Relaxed structures from a DFT study of CH3NH adsorbed on Cu(111)

They can include metastable forms and reference structures, such as a clean host or a free molecule. Learned potentials proposed many of the starting structures, and made any amorphous part.

A slab (CCu64H4N), relaxed in rev-vdW-DF2 with the first 32 atoms held:
70
Lattice="10.2041 0 0 -5.102 8.837 0 0 0 22.5" pbc="T T F"
Cu 1.276 0.736 6
Cu 3.826 0.736 6
Cu 6.378 0.736 6
Cu 8.929 0.736 6
Cu 0 2.946 6
Cu 2.551 2.946 6
Cu 5.102 2.946 6
Cu 7.653 2.946 6
Cu -1.276 5.155 6
Cu 1.275 5.155 6
Cu 3.826 5.155 6
Cu 6.378 5.155 6
Cu -2.551 7.364 6
Cu 0 7.364 6
Cu 2.551 7.364 6
Cu 5.102 7.364 6
Cu 0 0 8.083
Cu 2.551 0 8.083
Cu 5.102 0 8.083
Cu 7.653 0 8.083
Cu -1.276 2.209 8.083
Cu 1.275 2.209 8.083
Cu 3.826 2.209 8.083
Cu 6.378 2.209 8.083
Cu -2.551 4.418 8.083
Cu 0 4.418 8.083
Cu 2.551 4.418 8.083
Cu 5.102 4.418 8.083
Cu -3.827 6.628 8.083
Cu -1.276 6.628 8.083
Cu 1.276 6.628 8.083
Cu 3.826 6.628 8.083
Cu -0.028 1.479 10.123
Cu 2.518 1.496 10.142
Cu 5.074 1.497 10.148
Cu 7.629 1.493 10.143
Cu 3.798 3.705 10.147
Cu 6.353 3.705 10.147
Cu 5.073 5.909 10.142
Cu -3.856 8.11 10.14
Cu -1.31 8.122 10.134
Cu 1.255 8.12 10.138
Cu 3.8 8.111 10.138
Cu -1.303 3.719 10.161
Cu 1.245 3.72 10.16
Cu -2.547 5.894 10.191
Cu -0.03 5.903 10.181
Cu 2.491 5.897 10.191
Cu -0.037 2.885 12.128
Cu -0.034 7.474 12.144
Cu 1.245 0.749 12.205
Cu 8.892 0.748 12.205
Cu 3.782 0.782 12.208
Cu 6.348 0.784 12.208
Cu 2.523 2.966 12.195
Cu 5.067 2.978 12.213
Cu 7.61 2.962 12.195
Cu 3.797 5.181 12.21
Cu 6.337 5.183 12.21
Cu -2.594 7.409 12.197
Cu 2.527 7.413 12.195
Cu 5.067 7.385 12.209
Cu -1.327 5.18 12.358
Cu 1.256 5.201 12.351
N -0.031 5.116 13.867
H -0.01 4.19 14.306
H -0.067 7.139 14.514
C -0.039 6.123 14.945
H -0.925 6.012 15.591
H 0.868 6.053 15.569

A slab (CCu64H4N), relaxed in rev-vdW-DF2 with the first 32 atoms held:
70
Lattice="10.2041 0 0 -5.102 8.837 0 0 0 22.5" pbc="T T F"
Cu 1.276 0.736 6
Cu 3.826 0.736 6
Cu 6.378 0.736 6
Cu 8.929 0.736 6
Cu 0 2.946 6
Cu 2.551 2.946 6
Cu 5.102 2.946 6
Cu 7.653 2.946 6
Cu -1.276 5.155 6
Cu 1.275 5.155 6
Cu 3.826 5.155 6
Cu 6.378 5.155 6
Cu -2.551 7.364 6
Cu 0 7.364 6
Cu 2.551 7.364 6
Cu 5.102 7.364 6
Cu 0 0 8.083
Cu 2.551 0 8.083
Cu 5.102 0 8.083
Cu 7.653 0 8.083
Cu -1.276 2.209 8.083
Cu 1.275 2.209 8.083
Cu 3.826 2.209 8.083
Cu 6.378 2.209 8.083
Cu -2.551 4.418 8.083
Cu 0 4.418 8.083
Cu 2.551 4.418 8.083
Cu 5.102 4.418 8.083
Cu -3.827 6.628 8.083
Cu -1.276 6.628 8.083
Cu 1.276 6.628 8.083
Cu 3.826 6.628 8.083
Cu -0.027 1.481 10.138
Cu 5.068 1.486 10.147
Cu 7.618 1.485 10.148
Cu -1.311 3.701 10.134
Cu 6.341 3.699 10.142
Cu -2.574 5.912 10.14
Cu 5.082 5.913 10.123
Cu -3.848 8.118 10.138
Cu -1.305 8.117 10.142
Cu 1.244 8.11 10.147
Cu 3.797 8.111 10.143
Cu 2.516 1.522 10.192
Cu 1.251 3.703 10.182
Cu 3.778 3.689 10.16
Cu -0.001 5.886 10.191
Cu 2.506 5.897 10.161
Cu -0.112 2.92 12.144
Cu 3.861 5.216 12.128
Cu 1.221 0.732 12.195
Cu 3.789 0.748 12.21
Cu 8.873 0.738 12.208
Cu 6.332 0.75 12.213
Cu 5.07 2.96 12.195
Cu 7.591 2.961 12.208
Cu -1.336 5.169 12.197
Cu 6.352 5.176 12.205
Cu -2.587 7.384 12.209
Cu -0.044 7.386 12.21
Cu 2.515 7.393 12.195
Cu 5.074 7.39 12.205
Cu 2.502 2.939 12.351
Cu 1.228 5.186 12.359
N 1.932 4.098 13.868
H 2.745 4.544 14.306
H 0.171 3.103 14.515
C 1.058 3.598 14.945
H 1.579 2.857 15.575
H 0.701 4.422 15.586
